Relaxed structures: P-6m2 WC(10-10) on I-42m Cu2ZnGeSe4(001)

4 cells of WC(10-10) on 1 of Cu2ZnGeSe4(001), with [0001] along [100]; the film is strained by −1.8% and −4.3% in the plane and +1.8% along its normal. The learned potential PET-MAD placed the film on the substrate, for up to three pairs of terminations. DFT then relaxed up to 6 Å on each side of the interface, with the rest of the substrate held and the rest of the film rigid, and the same atoms of each slab alone.

The interface (20 C, 8 Cu, 4 Ge, 16 Se, 20 W and 4 Zn atoms), relaxed in r2SCAN+rVV10:
72
Lattice="5.5615 0 0 0 5.5615 0 0 0 48" pbc="T T F"
Cu 2.776 0.016 7.16
Se 4.402 1.509 7.349
Se 1.171 4.062 7.35
Zn 2.779 2.779 8.761
Ge 5.56 5.56 8.821
Se 1.375 1.36 10.259
Se 4.185 4.201 10.259
Cu 2.781 0 11.601
Cu 0 2.781 11.601
Se 4.144 1.417 12.945
Se 1.417 4.144 12.945
Zn 0 0 14.385
Ge 2.781 2.781 14.385
Se 1.417 1.417 15.824
Se 4.144 4.144 15.824
Cu 2.781 0 17.169
Cu 0 2.781 17.169
Se 4.198 1.363 18.514
Se 1.363 4.198 18.514
Ge 0 0 19.953
Zn 2.781 2.781 19.953
Se 1.363 1.363 21.392
Se 4.198 4.198 21.392
Cu 2.784 0.003 22.736
Cu 0.004 2.785 22.751
Se 4.14 1.417 24.076
Se 1.418 4.162 24.078
Ge 2.781 2.792 25.518
Zn 0 0.013 25.552
Se 1.457 1.413 26.957
Se 4.096 4.183 26.953
Cu 0.003 2.81 28.277
C 0.003 1.463 29.838
C 0.008 4.174 29.835
C 2.785 1.428 29.981
C 2.787 4.211 29.98
W 1.397 0.04 30.588
W 4.175 0.036 30.588
W 1.403 2.822 30.645
W 4.169 2.816 30.646
C 0.005 0.039 32.296
C 2.786 0.039 32.322
C 0.005 2.819 32.33
C 2.786 2.82 32.35
W 1.394 1.425 33.192
W 4.177 1.426 33.19
W 1.395 4.213 33.19
W 4.178 4.214 33.192
C 0.005 1.43 34.885
C 2.785 1.43 34.885
C 0.005 4.211 34.885
C 2.785 4.211 34.885
W 1.397 0.037 35.756
W 4.177 0.037 35.756
W 1.397 2.818 35.756
W 4.177 2.818 35.756
C 0.005 0.035 37.448
C 2.786 0.035 37.448
C 0.005 2.816 37.448
C 2.786 2.816 37.448
W 1.397 1.425 38.325
W 4.178 1.425 38.325
W 1.397 4.206 38.325
W 4.178 4.206 38.325
C 0.004 1.42 40.023
C 2.785 1.42 40.023
C 0.004 4.201 40.023
C 2.785 4.201 40.023
W 1.396 0.031 40.818
W 4.177 0.031 40.818
W 1.396 2.811 40.818
W 4.177 2.811 40.818

The slab of I-42m Cu2ZnGeSe4(001) alone (8 Cu, 4 Ge, 16 Se and 4 Zn atoms), relaxed in r2SCAN+rVV10:
32
Lattice="5.5615 0 0 0 5.5615 0 0 0 33.6" pbc="T T F"
Cu 2.776 0.016 6.79
Se 4.402 1.509 6.979
Se 1.171 4.062 6.979
Zn 2.779 2.779 8.39
Ge 5.56 5.56 8.451
Se 1.375 1.36 9.888
Se 4.185 4.201 9.888
Cu 2.781 0 11.23
Cu 0 2.781 11.23
Se 4.144 1.417 12.575
Se 1.417 4.144 12.575
Zn 0 0 14.014
Ge 2.781 2.781 14.014
Se 1.417 1.417 15.453
Se 4.144 4.144 15.453
Cu 2.781 0 16.798
Cu 0 2.781 16.798
Se 4.198 1.363 18.143
Se 1.363 4.198 18.143
Ge 0 0 19.582
Zn 2.781 2.781 19.582
Se 1.363 1.363 21.021
Se 4.198 4.198 21.021
Cu 2.782 0.001 22.378
Cu 0.001 2.782 22.353
Se 4.162 1.422 23.701
Se 1.401 4.142 23.701
Ge 2.782 2.783 25.137
Zn 0.001 0.003 25.199
Se 1.619 1.276 26.621
Se 3.945 4.292 26.621
Cu 0.003 2.785 26.811

The strained slab of P-6m2 WC(10-10) alone (20 C and 20 W atoms), relaxed in r2SCAN+rVV10:
40
Lattice="5.5615 0 0 0 5.5615 0 0 0 24" pbc="T T F"
C 0.001 1.441 6.56
C 2.782 1.441 6.56
C 0.001 4.222 6.56
C 2.782 4.222 6.56
W 1.391 0.051 7.221
W 4.172 0.051 7.221
W 1.392 2.832 7.221
W 4.172 2.832 7.221
C 0.001 0.051 8.939
C 2.782 0.051 8.939
C 0.001 2.832 8.939
C 2.782 2.832 8.939
W 1.391 1.441 9.803
W 4.172 1.441 9.803
W 1.391 4.222 9.803
W 4.172 4.222 9.803
C 0 1.442 11.498
C 2.781 1.442 11.498
C 0 4.223 11.498
C 2.781 4.223 11.498
W 1.392 0.049 12.369
W 4.173 0.049 12.369
W 1.392 2.83 12.369
W 4.173 2.83 12.369
C 0.001 0.047 14.06
C 2.781 0.047 14.06
C 0.001 2.828 14.06
C 2.781 2.828 14.06
W 1.393 1.437 14.938
W 4.174 1.437 14.938
W 1.393 4.218 14.938
W 4.174 4.218 14.938
C 0 1.432 16.636
C 2.781 1.432 16.636
C 0 4.213 16.636
C 2.781 4.213 16.636
W 1.392 0.043 17.43
W 4.173 0.043 17.43
W 1.392 2.823 17.43
W 4.173 2.823 17.43
